Relaxed point defects in Tl2TiO3 (Pnma)

Each is one defect in a periodic cell, named by the atoms that it adds and removes. Nearby atoms may have rearranged, and its site needn't be the most stable one. Unless it was free, the lattice is the bulk crystal's, which may come from another functional.

N in place of one O atom (NO35Ti12Tl24, charge -1), loosely relaxed in r2SCAN:
72
Lattice="0 0 -9.7423 0 -11.3833 0 -12.5586 0 0" pbc="T T T"
Ti -11.408 -10.436 -9.44
Ti -11.336 -6.64 -9.382
Ti -11.336 -2.854 -9.385
O -11.846 -0.983 -9.362
O -11.853 -8.51 -9.335
O -11.85 -4.747 -9.321
O -2.471 -8.496 -8.791
O -2.459 -4.749 -8.846
O -2.471 -0.998 -8.802
Tl -4.958 -8.552 -8.388
Tl -4.971 -4.744 -8.399
Tl -4.958 -0.943 -8.392
O -10.691 -10.446 -7.708
O -10.591 -6.634 -7.701
O -10.597 -2.848 -7.702
Tl -8.294 -10.443 -7.474
Tl -8.206 -6.646 -7.435
Tl -8.21 -2.847 -7.436
Tl -1.865 -10.442 -7.242
Tl -1.905 -6.637 -7.204
Tl -1.905 -2.852 -7.212
O -4.308 -10.439 -6.877
O -4.317 -6.633 -6.887
O -4.316 -2.855 -6.885
Tl -11.304 -8.545 -6.237
Tl -11.284 -4.746 -6.214
Tl -11.3 -0.947 -6.224
O -8.748 -8.551 -5.806
O -8.746 -4.744 -5.795
O -8.747 -0.948 -5.801
O -5.59 -8.539 -5.258
O -5.599 -4.745 -5.257
O -5.588 -0.952 -5.253
Ti -5.056 -10.436 -5.216
Ti -5.072 -6.641 -5.225
Ti -5.069 -2.848 -5.223
O -6.965 -10.438 -4.498
Ti -7.491 -8.547 -4.536
O -6.973 -6.646 -4.506
Ti -7.488 -4.746 -4.528
O -6.969 -2.847 -4.498
Ti -7.489 -0.947 -4.531
O -3.823 -6.631 -3.951
O -3.817 -10.433 -3.932
O -3.818 -2.86 -3.949
Tl -1.28 -6.65 -3.524
Tl -1.277 -2.853 -3.526
Tl -1.228 -10.434 -3.38
O -8.242 -8.54 -2.873
O -8.224 -4.749 -2.856
O -8.24 -0.951 -2.867
Tl -10.662 -8.529 -2.55
Tl -10.631 -4.748 -2.536
Tl -10.661 -0.961 -2.54
Tl -4.355 -8.533 -2.302
Tl -4.331 -4.746 -2.3
Tl -4.347 -0.955 -2.304
O -1.996 -8.46 -2.02
O -1.946 -4.75 -2.036
O -1.985 -1.033 -2.032
Tl -7.56 -6.653 -1.358
Tl -7.558 -2.842 -1.359
Tl -7.603 -10.435 -1.349
O -10.117 -10.429 -0.977
O -10.063 -6.634 -0.907
O -10.058 -2.867 -0.905
N -0.714 -10.435 -0.411
O -0.639 -6.62 -0.408
Ti -1.183 -4.748 -0.368
O -0.642 -2.877 -0.406
Ti -1.206 -0.927 -0.356
Ti -1.211 -8.563 -0.348

N in place of one O atom (NO35Ti12Tl24, charge +1), loosely relaxed in r2SCAN:
72
Lattice="0 0 -9.7423 0 -11.3833 0 -12.5586 0 0" pbc="T T T"
Ti -11.444 -6.617 -9.431
O -11.843 -4.77 -9.414
Ti -11.29 -2.877 -9.407
O -11.748 -0.95 -9.394
Ti -11.115 -10.555 -9.336
O -12.278 -8.968 -9.204
O -2.766 -8.514 -8.985
O -2.476 -4.721 -8.846
O -2.313 -0.871 -8.711
Tl -5.166 -8.554 -8.426
Tl -5.038 -4.688 -8.417
Tl -4.928 -0.946 -8.392
O -10.768 -6.866 -7.784
O -10.57 -2.89 -7.747
O -10.461 -10.476 -7.643
Tl -8.083 -10.491 -7.354
Tl -8.286 -6.688 -7.43
Tl -8.165 -2.855 -7.394
Tl -1.962 -10.272 -7.187
Tl -2.041 -6.684 -7.225
Tl -1.919 -2.866 -7.107
O -4.418 -6.624 -6.969
O -4.356 -10.433 -6.912
O -4.289 -2.842 -6.867
Tl -11.275 -4.791 -6.241
Tl -11.221 -0.995 -6.169
Tl -11.273 -8.653 -6.136
O -8.739 -8.55 -5.788
O -8.775 -4.733 -5.768
O -8.766 -1.002 -5.701
O -5.592 -8.536 -5.257
Ti -5.098 -6.622 -5.273
O -5.612 -4.727 -5.28
O -5.598 -0.962 -5.259
Ti -5.081 -10.441 -5.24
Ti -5.052 -2.843 -5.203
O -6.962 -10.442 -4.487
Ti -7.481 -8.54 -4.516
O -6.97 -6.635 -4.514
Ti -7.495 -4.745 -4.516
Ti -7.463 -0.967 -4.476
O -6.938 -2.857 -4.428
O -3.815 -10.442 -3.975
O -3.793 -6.593 -4.048
O -3.781 -2.835 -3.941
Tl -1.296 -10.342 -3.593
Tl -1.333 -6.59 -3.636
Tl -1.275 -2.75 -3.46
O -8.214 -8.535 -2.847
O -8.235 -4.776 -2.842
O -8.151 -0.947 -2.782
Tl -10.624 -8.658 -2.594
Tl -10.604 -4.761 -2.625
Tl -10.53 -0.921 -2.571
Tl -4.512 -8.491 -2.419
Tl -4.367 -4.748 -2.341
Tl -4.275 -0.886 -2.289
O -2.142 -8.468 -2.159
O -1.94 -4.709 -2.016
O -1.81 -0.699 -1.881
Tl -7.417 -10.413 -1.329
Tl -7.598 -6.675 -1.323
Tl -7.506 -2.886 -1.331
O -10.21 -6.784 -0.944
O -10.058 -2.884 -0.941
O -9.855 -10.385 -0.828
Ti -1.489 -8.427 -0.479
N -0.391 -10.056 -0.425
O -0.727 -6.672 -0.359
Ti -1.226 -4.699 -0.357
O -0.67 -2.81 -0.319
Ti -1.09 -0.898 -0.248

N in place of one O atom (NO35Ti12Tl24, charge +3), loosely relaxed in r2SCAN:
72
Lattice="0 0 -9.7423 0 -11.3833 0 -12.5586 0 0" pbc="T T T"
O -11.801 -0.944 -9.662
O -11.835 -4.739 -9.479
Ti -11.273 -2.87 -9.498
Ti -11.41 -6.554 -9.432
Ti -11.105 -10.598 -9.303
N -0.576 -9.984 -9.171
O -12.201 -8.92 -9.211
O -2.889 -8.4 -9.059
O -2.481 -4.764 -8.812
O -2.313 -0.783 -8.742
Tl -5.048 -4.688 -8.45
Tl -5.295 -8.459 -8.354
Tl -4.978 -0.978 -8.303
O -10.543 -2.812 -7.861
O -10.706 -6.792 -7.802
O -10.366 -10.599 -7.7
Tl -2.1 -10.211 -7.529
Tl -8.231 -6.648 -7.429
Tl -8.132 -2.823 -7.402
Tl -7.994 -10.511 -7.321
Tl -2.07 -6.647 -7.174
Tl -1.927 -2.87 -7.107
O -4.436 -6.586 -6.954
O -4.296 -2.866 -6.866
O -4.026 -10.417 -6.762
Tl -11.246 -4.74 -6.278
Tl -11.226 -8.644 -6.213
Tl -11.21 -1.041 -6.156
O -8.762 -8.581 -5.81
O -8.754 -4.691 -5.785
O -8.77 -0.975 -5.676
O -5.579 -8.559 -5.312
Ti -5.088 -6.631 -5.252
O -5.574 -0.922 -5.317
Ti -5.053 -10.431 -5.151
O -5.556 -4.727 -5.187
Ti -5.038 -2.832 -5.191
Ti -7.489 -8.538 -4.55
O -6.976 -6.645 -4.583
O -6.933 -10.431 -4.462
Ti -7.474 -4.731 -4.526
O -6.918 -2.832 -4.451
Ti -7.452 -0.954 -4.472
O -3.789 -6.673 -4.02
O -3.772 -2.782 -3.924
O -3.939 -10.434 -3.78
Tl -1.466 -10.411 -3.794
Tl -1.322 -6.627 -3.639
Tl -1.289 -2.846 -3.518
O -8.222 -8.513 -2.89
O -8.208 -4.785 -2.863
O -8.121 -0.929 -2.78
Tl -10.602 -8.64 -2.703
Tl -10.598 -4.781 -2.7
Tl -10.518 -0.917 -2.665
Tl -4.46 -8.44 -2.275
Tl -4.432 -4.765 -2.347
Tl -4.286 -0.966 -2.171
O -1.945 -8.657 -2.091
O -1.996 -4.795 -2
O -1.728 -0.653 -1.941
Tl -7.48 -10.382 -1.324
Tl -7.637 -6.675 -1.3
Tl -7.511 -2.888 -1.322
O -10.239 -6.818 -0.988
O -10.045 -2.898 -1.027
O -9.978 -10.33 -0.899
Ti -1.488 -8.407 -0.407
Ti -1.264 -4.771 -0.364
O -0.745 -2.882 -0.358
O -0.719 -6.683 -0.304
Ti -1.122 -1.078 -0.33

N in place of one O atom (NO35Ti12Tl24, atomic moments summing to 0.8 μB), loosely relaxed in r2SCAN:
72
Lattice="0 0 -9.7423 0 -11.3833 0 -12.5586 0 0" pbc="T T T"
Ti -11.394 -10.434 -9.523
Ti -11.333 -6.647 -9.451
Ti -11.337 -2.843 -9.44
O -11.882 -8.527 -9.268
O -11.845 -4.748 -9.334
O -11.879 -0.961 -9.273
O -2.379 -4.752 -8.75
O -2.37 -8.555 -8.634
O -2.363 -0.93 -8.624
Tl -4.881 -4.75 -8.303
Tl -4.849 -8.57 -8.213
Tl -4.84 -0.916 -8.22
O -10.503 -10.437 -7.855
O -10.47 -6.631 -7.826
O -10.493 -2.861 -7.806
Tl -8.163 -10.442 -7.666
Tl -8.099 -6.626 -7.574
Tl -8.119 -2.867 -7.567
Tl -1.802 -6.619 -7.083
Tl -1.806 -2.874 -7.085
Tl -1.749 -10.433 -7.033
O -4.199 -6.631 -6.771
O -4.209 -2.86 -6.783
O -4.111 -10.432 -6.695
Tl -11.183 -8.553 -6.402
Tl -11.19 -0.927 -6.392
Tl -11.185 -4.756 -6.317
O -8.639 -8.588 -5.993
O -8.649 -0.899 -5.985
O -8.67 -4.755 -5.927
O -5.584 -8.553 -5.282
O -5.586 -0.933 -5.285
Ti -5.064 -6.646 -5.161
O -5.58 -4.745 -5.226
Ti -5.066 -2.841 -5.169
Ti -5.031 -10.435 -5.107
Ti -7.501 -8.552 -4.625
Ti -7.494 -4.745 -4.592
Ti -7.503 -0.937 -4.624
O -6.984 -6.657 -4.524
O -6.987 -2.833 -4.539
O -6.951 -10.436 -4.435
O -3.919 -6.662 -3.8
O -3.914 -2.821 -3.814
O -3.917 -10.435 -3.723
Tl -1.392 -6.667 -3.412
Tl -1.39 -2.82 -3.415
Tl -1.322 -10.441 -3.148
O -8.399 -8.532 -3.026
O -8.317 -4.742 -2.962
O -8.39 -0.963 -3.02
Tl -10.772 -8.522 -2.719
Tl -10.726 -4.738 -2.652
Tl -10.766 -0.977 -2.707
Tl -4.416 -4.736 -2.185
Tl -4.484 -8.513 -2.138
Tl -4.481 -0.977 -2.146
O -2.03 -4.745 -1.959
O -2.168 -8.436 -1.874
O -2.165 -1.058 -1.867
Tl -7.706 -10.434 -1.558
Tl -7.664 -6.666 -1.485
Tl -7.657 -2.826 -1.477
O -10.205 -10.433 -1.134
O -10.155 -6.681 -1.053
O -10.147 -2.813 -1.031
N -0.691 -10.436 -0.534
O -0.635 -6.635 -0.452
O -0.64 -2.858 -0.436
Ti -1.222 -8.564 -0.281
Ti -1.183 -4.747 -0.335
Ti -1.221 -0.924 -0.274

N in place of one O atom (NO35Ti12Tl24, charge +2, atomic moments summing to 0.7 μB), loosely relaxed in r2SCAN:
72
Lattice="0 0 -9.7423 0 -11.3833 0 -12.5586 0 0" pbc="T T T"
N -0.477 -9.971 -9.737
O -12.12 -8.945 -9.57
O -11.784 -0.979 -9.505
Ti -11.42 -6.548 -9.429
O -11.845 -4.737 -9.399
Ti -11.264 -2.883 -9.434
Ti -11.061 -10.632 -9.327
O -2.85 -8.38 -9.009
O -2.508 -4.711 -8.832
O -2.321 -0.862 -8.754
Tl -5.237 -8.52 -8.387
Tl -5.059 -4.681 -8.426
Tl -4.955 -0.95 -8.396
O -10.785 -6.87 -7.787
O -10.548 -2.839 -7.785
O -10.46 -10.505 -7.664
Tl -8.282 -6.666 -7.41
Tl -8.141 -2.837 -7.379
Tl -8.048 -10.5 -7.312
Tl -2.001 -10.29 -7.191
Tl -2.08 -6.626 -7.169
Tl -1.95 -2.86 -7.097
O -4.445 -6.608 -6.961
O -4.348 -10.428 -6.906
O -4.309 -2.847 -6.867
Tl -11.268 -4.758 -6.248
Tl -11.238 -8.632 -6.089
Tl -11.223 -1.027 -6.134
O -8.758 -8.567 -5.772
O -8.784 -4.72 -5.767
O -8.78 -0.983 -5.68
Ti -5.099 -6.623 -5.261
O -5.589 -0.954 -5.25
Ti -5.075 -10.442 -5.229
O -5.587 -8.54 -5.241
O -5.589 -4.727 -5.223
Ti -5.049 -2.84 -5.197
O -6.987 -6.638 -4.557
O -6.957 -10.439 -4.485
Ti -7.479 -8.54 -4.514
Ti -7.493 -4.739 -4.518
O -6.946 -2.851 -4.457
Ti -7.458 -0.965 -4.47
O -3.806 -10.446 -3.963
O -3.785 -6.618 -4.039
O -3.773 -2.819 -3.936
Tl -1.331 -10.383 -3.675
Tl -1.336 -6.583 -3.652
Tl -1.288 -2.809 -3.488
O -8.185 -8.524 -2.831
O -8.209 -4.779 -2.842
O -8.121 -0.955 -2.769
Tl -10.577 -4.764 -2.659
Tl -10.554 -8.644 -2.606
Tl -10.501 -0.968 -2.627
Tl -4.506 -8.494 -2.423
Tl -4.407 -4.755 -2.353
Tl -4.267 -0.905 -2.28
O -2.079 -8.513 -2.135
O -1.983 -4.763 -2
O -1.764 -0.694 -1.92
Tl -7.394 -10.435 -1.323
Tl -7.587 -6.649 -1.294
Tl -7.486 -2.897 -1.315
O -10.032 -2.906 -0.96
O -9.861 -10.482 -0.863
O -10.196 -6.759 -0.947
Ti -1.561 -8.328 -0.452
O -0.697 -2.863 -0.364
O -0.725 -6.637 -0.297
Ti -1.268 -4.725 -0.35
Ti -1.112 -1.042 -0.295
